Relaxed structures from a DFT study of the I2 stacking fault on (0001) in a random hcp Ru0.917Ta0.083 alloy

They can include metastable forms and reference structures, such as a clean host or a free molecule. Learned potentials proposed many of the starting structures, and made any amorphous part.

The alloy (Ru66Ta6), relaxed in r2SCAN:
72
Lattice="8.174 -4.7193 0 0 9.4385 0 -1.3623 -0.7865 12.999" pbc="T T T"
Ru 4.095 -2.352 1.135
Ru 6.834 -2.35 1.118
Ru 2.755 -0.077 1.103
Ru 5.413 -0.066 1.088
Ru 0.005 0.019 1.054
Ru 1.319 2.435 1.069
Ta 6.794 2.376 1.053
Ru 0.03 4.689 1.118
Ru 2.706 4.704 1.095
Ru 5.433 4.725 1.103
Ru 1.4 7.108 1.12
Ru 4.048 2.379 1.165
Ta 1.372 0.804 3.236
Ru 4.132 0.783 3.221
Ru 2.711 3.174 3.242
Ru 1.353 5.498 3.241
Ru 6.795 -3.936 3.255
Ru 2.726 -1.608 3.277
Ru 5.457 -1.569 3.257
Ru 6.813 0.788 3.28
Ru 5.461 3.133 3.261
Ru -0.023 3.161 3.266
Ru 4.084 5.488 3.255
Ru 0.006 7.861 3.265
Ru 4.117 -2.381 5.37
Ru 6.812 -2.372 5.376
Ru -0.022 -0.003 5.446
Ru 2.677 -0.02 5.379
Ru 5.464 -0.016 5.397
Ru 6.83 2.347 5.384
Ru 1.325 2.38 5.432
Ta 4.055 2.355 5.405
Ru -0.005 4.72 5.404
Ru 5.458 4.743 5.39
Ru 2.712 4.754 5.377
Ru 1.329 7.066 5.373
Ta 2.713 -1.565 7.474
Ru 6.791 -3.912 7.569
Ru 5.468 -1.557 7.565
Ru 1.336 0.808 7.558
Ru 4.132 0.798 7.586
Ru 6.806 0.79 7.561
Ru 5.457 3.144 7.592
Ru -0.01 3.156 7.579
Ru 2.726 3.168 7.596
Ru 1.361 5.479 7.563
Ru 4.079 5.48 7.552
Ru -0.021 7.872 7.578
Ru 6.855 -2.37 9.707
Ru 0.001 -0.009 9.675
Ru 2.717 0.001 9.692
Ru 5.467 0.019 9.705
Ru 6.827 2.347 9.692
Ru 1.368 2.371 9.697
Ru 4.074 2.357 9.7
Ru 0.008 4.726 9.689
Ru 2.707 4.725 9.711
Ru 5.465 4.715 9.693
Ru 1.356 7.073 9.722
Ta 4.14 -2.38 9.819
Ru 6.758 -3.946 11.849
Ru 4.117 0.745 11.816
Ru 6.844 0.77 11.817
Ru 5.449 3.173 11.811
Ru 1.359 5.492 11.846
Ru 2.72 -1.574 11.9
Ru 5.497 -1.515 11.913
Ta 1.36 0.773 11.884
Ru 0.006 3.216 11.855
Ru 2.756 3.183 11.856
Ru 4.097 5.434 11.897
Ru -0.038 7.851 11.895

The alloy (Ru66Ta6), relaxed in r2SCAN:
72
Lattice="8.174 -4.7193 0 0 9.4385 0 0 -1.5731 12.9965" pbc="T T T"
Ru 6.816 -3.909 1.041
Ru 2.777 -1.607 0.997
Ru 5.449 -1.553 0.982
Ru 6.781 0.776 1.029
Ru 1.313 0.852 1.031
Ru 0.026 3.124 1.022
Ru 5.415 3.116 0.991
Ru 1.414 5.489 1.016
Ru 4.053 5.5 1.025
Ru 4.16 0.787 1.06
Ru 2.712 3.177 1.064
Ta 0.021 7.896 1.086
Ru 5.517 -0.061 3.194
Ta 2.711 0.006 3.219
Ru 4.069 2.423 3.213
Ru 8.109 -4.695 3.326
Ru 4.105 -2.409 3.292
Ru 6.837 -2.368 3.282
Ru 8.157 0.015 3.283
Ru 1.345 2.4 3.269
Ru 6.819 2.353 3.253
Ru 2.718 4.71 3.27
Ru 5.451 4.696 3.262
Ru 1.35 7.025 3.289
Ru 5.476 -3.163 5.399
Ru 4.041 -0.801 5.397
Ru 6.823 -0.796 5.419
Ru 0.012 1.566 5.423
Ru 2.693 1.593 5.444
Ta 5.415 1.559 5.384
Ru 1.353 3.938 5.435
Ru 6.807 3.944 5.425
Ru 4.079 3.961 5.425
Ru 0.009 6.278 5.434
Ru 2.703 6.283 5.39
Ru 1.353 -0.787 5.457
Ta 4.074 -2.344 7.469
Ru 6.829 -2.344 7.542
Ru 5.444 4.689 7.538
Ru 8.152 -4.704 7.566
Ru 2.7 0.026 7.565
Ru 5.49 0.019 7.586
Ru 8.165 0.006 7.551
Ru 1.351 2.37 7.553
Ru 4.087 2.374 7.576
Ru 6.817 2.354 7.578
Ru 2.716 4.695 7.563
Ru 1.336 7.088 7.562
Ru 1.351 -0.785 9.681
Ru 4.087 -0.777 9.724
Ru 6.822 -0.753 9.733
Ru 0.045 1.561 9.728
Ru 2.719 1.598 9.723
Ru 5.441 1.569 9.704
Ru 1.368 3.936 9.715
Ru 4.062 3.93 9.741
Ru 6.831 3.921 9.725
Ru 2.716 6.281 9.728
Ta 5.495 -3.168 9.825
Ru 0.01 6.285 9.761
Ru 6.812 2.358 11.845
Ru 0.014 4.716 11.844
Ru 8.146 -4.716 11.872
Ru 4.071 -2.373 11.883
Ru 6.848 -2.348 11.892
Ta 2.721 -0.003 11.876
Ru 5.484 0.007 11.864
Ru 1.347 2.376 11.869
Ru 4.108 2.366 11.856
Ru 2.721 4.713 11.869
Ru 5.448 4.68 11.893
Ru 1.372 7.061 11.854

The alloy (Ru66Ta6), relaxed in r2SCAN:
72
Lattice="8.174 -4.7193 0 0 9.4385 0 1.3623 -0.7865 12.9992" pbc="T T T"
Ru 6.817 -3.91 1.028
Ru 2.728 -1.573 1.043
Ru 5.452 -1.576 1.021
Ru 8.205 -1.592 1.042
Ru 1.325 0.791 1.035
Ru 4.125 0.778 1.022
Ru 6.808 0.786 1.029
Ru 5.408 3.133 1.028
Ru 2.724 3.188 1.048
Ru 1.382 5.501 1.025
Ru 4.072 5.506 1.034
Ta 8.158 3.15 1.063
Ru 8.119 -3.18 3.184
Ru 4.119 -0.805 3.183
Ru 6.817 -0.758 3.171
Ta 2.741 1.548 3.182
Ru 5.495 1.548 3.154
Ru 8.213 1.502 3.202
Ru 1.345 3.98 3.193
Ru 4.111 4.001 3.209
Ru 6.769 4 3.196
Ru 2.694 6.282 3.156
Ru 5.458 6.279 3.166
Ru 1.339 8.612 3.275
Ru 5.398 0.007 5.348
Ru 8.222 -4.695 5.409
Ru 6.871 -2.373 5.394
Ru 8.183 -0.07 5.427
Ru 1.35 2.369 5.45
Ta 6.792 2.38 5.408
Ru 2.711 4.697 5.445
Ru 5.403 4.742 5.431
Ru 4.026 7.077 5.392
Ru 2.727 -0.046 5.479
Ru 4.067 2.398 5.464
Ru 1.403 7.085 5.452
Ta 5.432 -1.554 7.457
Ru 8.178 -1.554 7.58
Ru 1.344 0.797 7.597
Ru 4.075 0.807 7.592
Ru 6.846 0.8 7.605
Ru 8.178 3.142 7.607
Ru 2.716 3.155 7.576
Ru 5.452 3.155 7.601
Ru 1.35 5.509 7.587
Ru 4.083 5.485 7.595
Ru 6.795 5.484 7.565
Ru 2.711 7.868 7.592
Ru 8.197 -4.728 9.706
Ru 2.721 0.003 9.677
Ru 5.453 0.003 9.726
Ru 8.171 0.023 9.718
Ru 1.403 2.349 9.73
Ru 4.085 2.382 9.71
Ru 6.8 2.353 9.712
Ru 2.732 4.716 9.698
Ru 5.423 4.719 9.723
Ru 1.369 7.074 9.742
Ru 4.088 7.063 9.733
Ta 6.86 -2.388 9.801
Ru 1.367 5.497 11.847
Ru 5.433 -1.604 11.917
Ru 8.207 -1.565 11.947
Ru 1.337 0.798 11.883
Ta 4.086 0.793 11.924
Ru 6.857 0.802 11.882
Ru 8.166 3.148 11.874
Ru 2.705 3.167 11.885
Ru 5.472 3.165 11.878
Ru 4.086 5.512 11.911
Ru 6.814 5.479 11.927
Ru 2.737 7.84 11.852

The alloy (Ru66Ta6), relaxed in r2SCAN:
72
Lattice="8.174 -4.7193 0 0 9.4385 0 -1.3623 0.7865 12.9969" pbc="T T T"
Ru 6.812 -3.905 1.062
Ru 2.739 -1.578 1.066
Ru 5.453 -1.573 1.057
Ru 1.314 0.796 1.062
Ru 4.136 0.766 1.06
Ru 6.808 0.783 1.061
Ru 0.026 3.132 1.072
Ru 5.408 3.129 1.067
Ru 2.714 3.208 1.053
Ru 1.383 5.496 1.059
Ru 4.07 5.507 1.061
Ta -0.007 7.877 1.061
Ru 4.098 -0.825 3.186
Ru 6.817 -0.79 3.184
Ru -0.032 1.591 3.179
Ta 2.754 1.584 3.203
Ru 5.499 1.578 3.165
Ru 1.334 3.946 3.215
Ru 6.809 3.925 3.199
Ru 4.096 3.965 3.193
Ru 0.002 6.286 3.242
Ru 2.72 6.289 3.165
Ru 5.444 6.281 3.2
Ru 1.383 8.626 3.232
Ru 5.445 -1.562 5.335
Ru 4.161 0.711 5.349
Ru 0.016 3.119 5.321
Ru 1.4 5.501 5.348
Ru 4.032 5.533 5.342
Ru 2.755 7.835 5.324
Ru 0.045 7.893 5.335
Ru 6.831 -3.902 5.359
Ru 6.817 0.741 5.361
Ru 1.273 0.803 5.361
Ta 5.429 3.119 5.379
Ru 2.661 3.191 5.404
Ta 2.65 0.061 7.439
Ru 6.768 -2.376 7.599
Ru 5.507 0.012 7.557
Ru 6.844 2.324 7.642
Ru 1.354 2.4 7.626
Ru 4.081 2.385 7.617
Ru 2.748 4.733 7.577
Ru 5.422 4.75 7.622
Ru -0.003 4.762 7.596
Ru 1.331 7.04 7.616
Ru 4.116 7.043 7.57
Ru -0.079 9.422 7.581
Ru 5.474 -3.152 9.74
Ru -0.007 1.568 9.712
Ru 2.738 1.578 9.748
Ru 5.44 1.588 9.731
Ru 1.365 3.955 9.737
Ru 0.018 6.287 9.745
Ru 2.706 6.29 9.736
Ru 1.36 8.634 9.746
Ta 4.125 -0.8 9.79
Ru 6.848 -0.803 9.751
Ru 4.07 3.929 9.766
Ru 6.808 3.929 9.757
Ru 0.01 9.407 11.836
Ru 6.778 -2.341 11.865
Ru 2.708 -0.036 11.907
Ru 5.474 0.009 11.913
Ru 6.813 2.344 11.857
Ta 1.363 2.362 11.93
Ru 4.128 2.37 11.878
Ru -0.026 4.736 11.866
Ru 2.749 4.739 11.86
Ru 5.44 4.725 11.861
Ru 1.362 7.087 11.885
Ru 4.086 7.054 11.921

The alloy (Ru66Ta6), relaxed in r2SCAN:
72
Lattice="8.174 -4.7193 0 0 9.4385 0 0 1.5731 12.9959" pbc="T T T"
Ru 5.455 -1.571 1.045
Ru 4.136 0.762 1.048
Ru 2.713 3.205 1.034
Ta 8.17 3.154 1.029
Ru 1.388 5.499 1.039
Ru 6.811 5.54 1.046
Ru 1.308 0.803 1.053
Ru 6.81 0.782 1.061
Ru 0.031 3.13 1.06
Ru 5.407 3.125 1.064
Ru 4.078 5.518 1.058
Ru 2.747 7.862 1.073
Ru 8.15 -3.139 3.237
Ru 4.091 -0.827 3.237
Ru 6.821 -0.785 3.205
Ta 2.742 1.582 3.186
Ru 5.506 1.561 3.186
Ru 1.338 3.948 3.24
Ru 6.813 3.922 3.215
Ru 4.093 3.971 3.216
Ru 2.723 6.282 3.199
Ru 5.448 6.272 3.218
Ru 8.171 1.56 3.26
Ru 1.376 8.629 3.263
Ru 5.47 -1.588 5.319
Ru 4.059 0.751 5.346
Ru 0.002 3.138 5.336
Ru 2.714 7.848 5.347
Ru 1.354 0.783 5.394
Ru 6.818 0.76 5.379
Ta 5.421 3.131 5.374
Ru 2.695 3.161 5.376
Ru 1.368 5.503 5.359
Ru 4.083 5.538 5.367
Ru 6.814 5.524 5.364
Ru 0.006 7.853 5.357
Ru 8.15 -3.142 7.507
Ta 4.042 -0.829 7.493
Ru 6.845 -0.813 7.486
Ru 2.729 1.624 7.484
Ru 5.473 1.576 7.544
Ru 8.147 1.577 7.498
Ru 1.352 3.927 7.53
Ru 6.826 3.944 7.52
Ru 2.674 6.251 7.501
Ru 5.476 6.262 7.508
Ru 1.304 8.644 7.515
Ru 4.052 3.955 7.56
Ru 6.816 -2.391 9.733
Ru 1.327 2.331 9.71
Ru 4.106 2.376 9.714
Ru 6.832 2.388 9.743
Ru 2.742 4.766 9.732
Ru 1.397 7.089 9.743
Ru 2.696 0.023 9.763
Ta 5.534 0.049 9.801
Ru 0.06 4.721 9.77
Ru 5.402 4.727 9.76
Ru 4.06 7.05 9.779
Ru 0.026 9.467 9.795
Ru 5.442 -1.587 11.934
Ru 8.142 -1.556 11.883
Ru 1.382 0.765 11.875
Ru 4.075 0.753 11.939
Ru 6.834 0.8 11.939
Ta 2.731 3.143 11.925
Ru 5.484 3.157 11.892
Ru 1.337 5.524 11.895
Ru 4.115 5.526 11.911
Ru 6.794 5.514 11.904
Ru 0.002 7.852 11.893
Ru 2.726 7.874 11.901

The alloy (Ru66Ta6), relaxed in r2SCAN:
72
Lattice="8.174 -4.7193 0 0 9.4385 0 1.3623 0.7865 12.9954" pbc="T T T"
Ta 8.17 3.148 1.044
Ru 2.716 3.19 1.05
Ru 5.464 -1.572 1.104
Ru 8.193 -1.587 1.068
Ru 1.329 0.795 1.078
Ru 4.118 0.764 1.084
Ru 6.814 0.768 1.063
Ru 5.411 3.129 1.073
Ru 1.375 5.495 1.09
Ru 4.087 5.515 1.079
Ru 6.817 5.529 1.092
Ru 2.74 7.876 1.083
Ru 8.154 -3.144 3.225
Ru 4.094 -0.824 3.245
Ru 6.826 -0.778 3.192
Ta 2.734 1.59 3.174
Ru 5.513 1.568 3.184
Ru 8.178 1.562 3.239
Ru 1.34 3.949 3.228
Ru 6.818 3.922 3.195
Ru 4.09 3.973 3.194
Ru 2.725 6.286 3.197
Ru 5.446 6.28 3.207
Ru 1.379 8.643 3.253
Ru 5.479 -1.587 5.357
Ru 8.171 -1.579 5.36
Ru 1.341 0.792 5.44
Ru 4.046 0.77 5.36
Ru 6.824 0.764 5.396
Ta 5.422 3.136 5.385
Ru 8.19 3.137 5.369
Ru 2.692 3.165 5.411
Ru 1.363 5.507 5.409
Ru 4.078 5.538 5.382
Ru 6.82 5.536 5.389
Ru 2.703 7.847 5.358
Ru 8.15 -3.128 7.529
Ta 4.071 -0.766 7.476
Ru 6.816 -0.768 7.521
Ru 2.697 1.598 7.496
Ru 8.166 1.58 7.508
Ru 1.348 3.94 7.528
Ru 4.075 3.949 7.545
Ru 6.824 3.946 7.515
Ru 2.721 6.271 7.518
Ru 5.433 6.269 7.511
Ru 1.333 8.666 7.53
Ru 5.48 1.579 7.553
Ru 5.465 3.173 9.609
Ru 8.232 -1.563 9.661
Ru 1.388 0.771 9.673
Ru 4.067 0.784 9.673
Ru 6.827 0.82 9.695
Ru 8.161 3.145 9.673
Ru 2.692 3.171 9.665
Ru 1.359 5.489 9.653
Ru 4.049 5.459 9.687
Ru 6.833 5.463 9.689
Ru 2.682 7.866 9.684
Ta 5.506 -1.617 9.807
Ru 2.75 -0.042 11.828
Ru 8.164 -0.007 11.923
Ru 1.313 2.331 11.906
Ta 4.119 2.35 11.917
Ru 6.869 2.342 11.915
Ru 2.695 4.769 11.91
Ru 5.466 4.803 11.898
Ru 8.149 4.758 11.899
Ru 1.371 7.037 11.89
Ru 6.846 -2.391 11.957
Ru 5.492 -0.007 11.956
Ru 4.037 7.068 11.971

The alloy (Ru66Ta6), relaxed in r2SCAN:
72
Lattice="8.1729 -4.7186 0 0 9.4373 0 -1.3622 -0.7864 13.0012" pbc="T T T"
Ta -0.059 -0.025 0.967
Ru 4.079 -2.395 1.143
Ru 6.781 -2.312 1.094
Ru 2.731 0.019 1.105
Ru 6.791 2.316 1.093
Ru 1.376 2.4 1.097
Ru 4.06 2.355 1.087
Ru 0.001 4.729 1.1
Ru 2.73 4.731 1.112
Ru 5.402 4.727 1.12
Ru 1.404 7.048 1.114
Ru 5.486 0.011 1.165
Ru 5.459 -1.584 3.232
Ru 4.116 0.818 3.249
Ru 6.833 0.8 3.248
Ru 5.468 3.138 3.246
Ru 2.753 3.152 3.25
Ru 6.813 -3.909 3.254
Ru 2.715 -1.6 3.255
Ta 1.396 0.806 3.315
Ru -0.024 3.159 3.258
Ru 1.356 5.515 3.257
Ru 4.095 5.503 3.282
Ru 0.017 7.844 3.257
Ru 4.063 -2.365 5.363
Ru 6.822 -2.389 5.385
Ru -0.03 -0.008 5.416
Ru 2.73 -0.026 5.427
Ta 5.448 -0.003 5.41
Ru 1.357 2.389 5.449
Ru 4.089 2.381 5.37
Ru 6.808 2.382 5.404
Ru 0.027 4.716 5.373
Ru 2.706 4.72 5.355
Ru 5.46 4.705 5.373
Ru 1.369 7.072 5.397
Ru 1.36 0.769 7.51
Ru 6.835 -3.907 7.592
Ru 2.699 -1.574 7.581
Ru 5.472 -1.566 7.593
Ru 4.08 0.81 7.607
Ru 6.823 0.79 7.608
Ru 2.743 3.128 7.554
Ru 5.451 3.118 7.552
Ru -0.034 3.162 7.554
Ru 1.345 5.503 7.57
Ta 4.1 5.498 7.577
Ru 0.004 7.853 7.56
Ru 4.065 -2.362 9.738
Ru 6.796 -2.369 9.698
Ru -0.004 -0.02 9.703
Ru 2.735 -0.006 9.693
Ru 5.436 0 9.711
Ta 1.36 2.362 9.715
Ru 4.093 2.366 9.686
Ru 6.802 2.361 9.697
Ru 0.005 4.732 9.717
Ru 5.463 4.706 9.716
Ru 1.362 7.073 9.663
Ru 2.714 4.743 9.759
Ru 6.834 -3.881 11.832
Ru 4.084 0.839 11.837
Ru 6.806 0.797 11.839
Ru 5.42 3.101 11.84
Ru 4.131 5.456 11.846
Ru -0.007 7.837 11.81
Ta 2.71 -1.58 11.917
Ru 5.505 -1.564 11.859
Ru 1.317 0.779 11.911
Ru 2.767 3.137 11.916
Ru -0.048 3.165 11.885
Ru 1.335 5.482 11.865

The alloy (Ru66Ta6), relaxed in r2SCAN:
72
Lattice="8.1729 -4.7186 0 0 9.4373 0 0 -1.5729 12.9984" pbc="T T T"
Ru 6.786 -3.915 1.013
Ru 8.111 -1.55 1.034
Ta 1.331 0.805 0.982
Ru 6.787 0.798 0.984
Ru 5.453 3.138 1.013
Ru 2.776 3.18 1.008
Ru 1.375 5.525 1.025
Ru 4.068 5.533 1.011
Ru 0.011 7.814 1.023
Ru 2.698 -1.663 1.058
Ru 5.468 -1.577 1.068
Ru 4.151 0.853 1.079
Ru 6.832 -2.403 3.199
Ru 5.462 0.005 3.22
Ru 0.057 4.722 3.249
Ru 8.138 -4.735 3.263
Ru 4.133 -2.378 3.255
Ta 2.795 -0.036 3.327
Ru 1.335 2.408 3.299
Ru 4.081 2.389 3.255
Ru 6.821 2.36 3.273
Ru 2.685 4.707 3.27
Ru 5.481 4.697 3.314
Ru 1.324 7.033 3.261
Ru 5.426 -3.156 5.405
Ru 4.092 -0.818 5.448
Ta 6.807 -0.795 5.42
Ru 0.015 1.542 5.401
Ru 5.448 1.587 5.406
Ru 1.385 3.929 5.413
Ru 4.066 3.934 5.392
Ru 6.833 3.917 5.409
Ru -0.001 6.305 5.419
Ru 2.73 6.296 5.423
Ru 1.339 -0.803 5.452
Ru 2.717 1.587 5.46
Ru 2.72 -0.016 7.518
Ru 4.111 2.335 7.535
Ru 6.808 2.326 7.55
Ru 2.705 4.724 7.546
Ta 5.461 4.709 7.543
Ru 4.065 -2.358 7.591
Ru 6.842 -2.354 7.572
Ru 0.026 0.021 7.585
Ru 5.449 0.026 7.593
Ru 1.329 2.373 7.551
Ru 0.014 4.714 7.585
Ru 1.365 7.07 7.552
Ru 8.154 -3.152 9.721
Ru 1.345 -0.802 9.741
Ru 4.103 -0.792 9.705
Ru 6.803 -0.784 9.718
Ta 2.725 1.592 9.718
Ru 5.476 1.583 9.748
Ru 8.159 1.58 9.73
Ru 6.818 3.914 9.749
Ru 2.72 6.287 9.687
Ru 5.434 -3.142 9.763
Ru 1.363 3.956 9.755
Ru 4.078 3.964 9.764
Ru 8.165 -4.697 11.845
Ru 1.338 7.063 11.845
Ta 4.046 -2.333 11.916
Ru 6.832 -2.34 11.864
Ru 2.689 0.033 11.863
Ru 5.461 0.023 11.852
Ru 8.167 -0.004 11.852
Ru 1.345 2.36 11.888
Ru 4.113 2.37 11.901
Ru 6.814 2.362 11.891
Ru 2.72 4.702 11.871
Ru 5.447 4.703 11.855

The alloy (Ru66Ta6), relaxed in r2SCAN:
72
Lattice="8.1729 -4.7186 0 0 9.4373 0 1.3622 -0.7864 12.9999" pbc="T T T"
Ru 5.461 -1.59 1.035
Ru 8.175 -1.563 1.035
Ta 1.355 0.75 0.977
Ru 6.805 0.781 1.016
Ru 5.439 3.132 1.046
Ru 8.151 3.126 1.025
Ru 2.71 3.175 1.001
Ru 1.358 5.516 1.033
Ru 4.081 5.518 1.031
Ru 6.789 5.495 1.03
Ru 4.098 0.796 1.076
Ru 2.728 7.836 1.061
Ru 1.368 3.944 3.14
Ru 5.469 -3.128 3.18
Ru 8.122 -3.126 3.22
Ru 4.113 -0.83 3.152
Ru 6.78 -0.819 3.166
Ru 5.523 1.585 3.196
Ru 8.194 1.6 3.159
Ru 6.847 3.929 3.174
Ru 4.09 3.96 3.168
Ru 2.683 6.258 3.196
Ru 1.329 8.611 3.223
Ta 2.809 1.625 3.333
Ru 8.233 -4.731 5.389
Ru 6.797 -2.358 5.376
Ru 5.398 -0.002 5.409
Ta 8.145 -0.005 5.413
Ru 6.784 2.413 5.423
Ru 2.76 4.706 5.4
Ru 5.413 4.699 5.386
Ru 1.407 7.11 5.435
Ru 2.714 -0.059 5.477
Ru 1.318 2.321 5.466
Ru 4.112 2.386 5.503
Ru 4.073 7.071 5.46
Ta 6.826 -3.935 7.56
Ru 5.438 -1.559 7.58
Ru 8.197 -1.553 7.615
Ru 1.384 0.795 7.61
Ru 4.09 0.766 7.574
Ru 6.807 0.797 7.595
Ru 5.479 3.142 7.574
Ru 8.176 3.119 7.579
Ru 2.698 3.166 7.568
Ru 1.374 5.499 7.594
Ru 4.076 5.5 7.574
Ru 2.726 7.862 7.602
Ru 6.801 -2.359 9.747
Ru 2.711 -0.016 9.747
Ru 5.472 -0.005 9.693
Ru 8.168 0.009 9.712
Ru 1.34 2.35 9.727
Ta 4.088 2.38 9.696
Ru 6.839 2.361 9.737
Ru 2.724 4.749 9.732
Ru 8.186 4.695 9.73
Ru 1.353 7.078 9.707
Ru 4.098 7.064 9.675
Ru 5.442 4.754 9.756
Ru 8.203 -1.557 11.907
Ta 5.424 -1.55 11.92
Ru 1.344 0.803 11.874
Ru 4.057 0.821 11.888
Ru 6.829 0.811 11.878
Ru 8.163 3.144 11.923
Ru 2.701 3.16 11.897
Ru 5.48 3.151 11.93
Ru 1.354 5.5 11.893
Ru 4.08 5.479 11.909
Ru 6.81 5.481 11.882
Ru 2.695 7.839 11.858

The alloy (Ru66Ta6), relaxed in r2SCAN:
72
Lattice="8.1729 -4.7186 0 0 9.4373 0 -1.3622 0.7864 13.001" pbc="T T T"
Ta 1.34 0.743 0.967
Ru 2.717 3.18 1.028
Ru 5.466 -1.587 1.071
Ru 4.096 0.792 1.079
Ru 6.813 0.777 1.07
Ru 5.455 3.139 1.057
Ru 0.01 3.164 1.052
Ru 1.37 5.512 1.067
Ru 4.085 5.519 1.069
Ru 6.788 5.493 1.07
Ru -0.02 7.845 1.053
Ru 2.742 7.833 1.08
Ru 4.093 -0.81 3.192
Ru 6.825 -0.787 3.172
Ru -0.01 1.589 3.201
Ru 5.487 1.596 3.175
Ru 1.333 3.945 3.2
Ru 4.114 3.936 3.17
Ru 6.821 3.926 3.206
Ru 0.01 6.297 3.178
Ru 2.725 6.277 3.194
Ru 5.459 6.285 3.186
Ru 1.373 8.633 3.207
Ta 2.761 1.601 3.311
Ru 5.469 -1.601 5.302
Ru 5.409 3.175 5.335
Ru 4.087 5.482 5.313
Ru 2.693 7.877 5.308
Ru 1.325 0.733 5.366
Ru 4.079 0.734 5.42
Ta 6.815 0.76 5.381
Ru 0.008 3.103 5.351
Ru 2.752 3.205 5.386
Ru 1.425 5.517 5.353
Ru 6.79 5.497 5.362
Ru 0.015 7.892 5.363
Ru 6.862 -2.35 7.601
Ta 4.1 -2.349 7.551
Ru 2.714 0.029 7.634
Ru 5.435 0.039 7.631
Ru 1.369 2.347 7.553
Ru 4.083 2.353 7.578
Ru 6.812 2.389 7.621
Ru -0.006 4.715 7.594
Ru 2.73 4.705 7.552
Ru 5.479 4.687 7.604
Ru 1.293 7.051 7.586
Ru -0.036 9.43 7.603
Ru 6.781 -0.796 9.727
Ru 2.747 1.578 9.721
Ru 6.793 3.934 9.742
Ta 1.364 3.951 9.726
Ru 1.363 8.638 9.711
Ru 4.08 -0.795 9.769
Ru -0.013 1.568 9.764
Ru 5.443 1.579 9.778
Ru 4.103 3.938 9.751
Ru -0.007 6.319 9.75
Ru 2.716 6.328 9.766
Ru 5.45 6.273 9.759
Ru -0.03 9.411 11.836
Ru 6.79 -2.334 11.854
Ta 2.711 0.016 11.907
Ru 5.478 0.017 11.905
Ru 1.332 2.394 11.895
Ru 4.105 2.392 11.86
Ru 6.806 2.358 11.886
Ru -0.023 4.733 11.905
Ru 2.757 4.73 11.916
Ru 5.444 4.717 11.916
Ru 1.355 7.048 11.888
Ru 4.088 7.052 11.879

The alloy (Ru66Ta6), relaxed in r2SCAN:
72
Lattice="8.1729 -4.7186 0 0 9.4373 0 0 1.5729 13.0016" pbc="T T T"
Ta 1.347 0.75 0.959
Ru 8.145 3.131 1.032
Ru 0.012 3.17 1.049
Ru 2.721 3.181 1.019
Ru 1.365 5.505 1.043
Ru 5.458 -1.587 1.06
Ru 4.092 0.789 1.065
Ru 6.808 0.776 1.057
Ru 5.455 3.155 1.058
Ru 4.085 5.517 1.066
Ru 6.784 5.491 1.062
Ru 2.735 7.836 1.083
Ru 8.159 -3.131 3.22
Ru 4.089 -0.816 3.197
Ru 6.825 -0.8 3.194
Ru 5.485 1.601 3.195
Ru 1.331 3.948 3.222
Ru 4.115 3.942 3.197
Ru 6.824 3.918 3.216
Ru 0.016 6.3 3.198
Ru 2.721 6.285 3.217
Ru 5.453 6.292 3.249
Ta 2.753 1.601 3.319
Ru 1.369 8.626 3.256
Ru 5.421 -1.585 5.334
Ru 5.46 3.168 5.347
Ru 4.084 5.506 5.339
Ru 2.739 7.869 5.347
Ru 1.342 0.772 5.369
Ru 4.089 0.762 5.39
Ta 6.81 0.774 5.367
Ru 0.017 3.124 5.366
Ru 2.722 3.181 5.373
Ru 8.162 3.163 5.373
Ru 1.374 5.5 5.357
Ru 6.809 5.492 5.358
Ru 4.058 -0.755 7.522
Ru 0.012 1.576 7.514
Ru 2.741 1.592 7.485
Ru 1.317 3.937 7.492
Ru 4.1 3.857 7.486
Ru 6.819 3.886 7.488
Ru 0.043 6.294 7.548
Ru 2.669 6.335 7.469
Ru 1.362 8.611 7.52
Ru 6.849 -0.81 7.561
Ru 5.432 1.591 7.57
Ta 5.428 6.27 7.577
Ru 2.68 -0.028 9.712
Ru 5.5 -0.022 9.714
Ru 4.135 2.364 9.703
Ta 2.782 4.756 9.68
Ru 0.006 9.428 9.741
Ru 6.822 -2.34 9.778
Ru 8.136 -0.011 9.755
Ru 1.326 2.333 9.794
Ru 6.783 2.356 9.787
Ru 5.497 4.687 9.815
Ru 1.354 7.131 9.765
Ru 4.081 7.167 9.802
Ru 5.443 -1.586 11.935
Ru 8.152 -1.554 11.885
Ru 1.335 0.759 11.872
Ta 4.064 0.799 11.913
Ru 6.824 0.798 11.922
Ru 8.166 3.14 11.924
Ru 2.694 3.185 11.892
Ru 5.457 3.169 11.912
Ru 1.353 5.511 11.926
Ru 4.103 5.517 11.924
Ru 6.815 5.509 11.931
Ru 2.711 7.834 11.908
